Relaxed crystal structures

NaCdPb (Pnma), relaxed in r2SCAN:
{"group": "Pnma", "cell": {"a": 7.552, "b": 4.98, "c": 8.845}, "sites": [["Na", "4c", 0.0045, 0.25, 0.7057], ["Cd", "4c", 0.199, 0.25, 0.0785], ["Pb", "4c", 0.2886, 0.25, 0.4031]]}

NaCd2 (Fd-3m), relaxed in r2SCAN:
{"group": "Fd-3m", "origin": 2, "cell": {"a": 8.379}, "sites": [["Na", "8b", 0.375, 0.375, 0.375], ["Cd", "16c", 0, 0, 0]]}

NaCdPb (P-62m), relaxed in r2SCAN:
{"group": "P-62m", "cell": {"a": 8.575, "c": 3.699}, "sites": [["Na", "3g", 0.6253, 0, 0.5], ["Cd", "3f", 0.2951, 0, 0], ["Pb", "1b", 0, 0, 0.5], ["Pb", "2c", "1/3", "2/3", 0]]}

NaCdBi (P-62m), relaxed in r2SCAN:
{"group": "P-62m", "cell": {"a": 7.797, "c": 4.822}, "sites": [["Na", "3g", 0.5736, 0, 0.5], ["Cd", "3f", 0.2562, 0, 0], ["Bi", "1b", 0, 0, 0.5], ["Bi", "2c", "1/3", "2/3", 0]]}

NaCaCd4 (F-43m), relaxed in r2SCAN:
{"group": "F-43m", "cell": {"a": 8.395}, "sites": [["Na", "4a", 0, 0, 0], ["Ca", "4c", 0.25, 0.25, 0.25], ["Cd", "16e", 0.6253, 0.6253, 0.6253]]}

NaBaCd4 (F-43m), relaxed in r2SCAN:
{"group": "F-43m", "cell": {"a": 8.711}, "sites": [["Na", "4a", 0, 0, 0], ["Ba", "4c", 0.25, 0.25, 0.25], ["Cd", "16e", 0.6264, 0.6264, 0.6264]]}

NaBa2Cd6 (I41/amd), relaxed in r2SCAN:
{"group": "I4_1/amd", "origin": 1, "cell": {"a": 6.17, "c": 27.292}, "sites": [["Na", "4a", 0, 0, 0], ["Ba", "8e", 0, 0, 0.3264], ["Cd", "8c", 0, 0.25, 0.125], ["Cd", "16h", 0, 0.2552, 0.4569]]}

NaBaCd4 (P63mc), relaxed in r2SCAN:
{"group": "P6_3mc", "cell": {"a": 6.2, "c": 9.885}, "sites": [["Na", "2b", "1/3", "2/3", 0.063], ["Ba", "2b", "1/3", "2/3", 0.4437], ["Cd", "2a", 0, 0, 0.0091], ["Cd", "6c", 0.8321, 0.1679, 0.2544]]}

NaSr2Cd6 (I41/amd), relaxed in r2SCAN:
{"group": "I4_1/amd", "origin": 1, "cell": {"a": 6.056, "c": 26.18}, "sites": [["Na", "4a", 0, 0, 0], ["Sr", "8e", 0, 0, 0.3287], ["Cd", "8c", 0, 0.25, 0.125], ["Cd", "16h", 0, 0.2517, 0.4574]]}
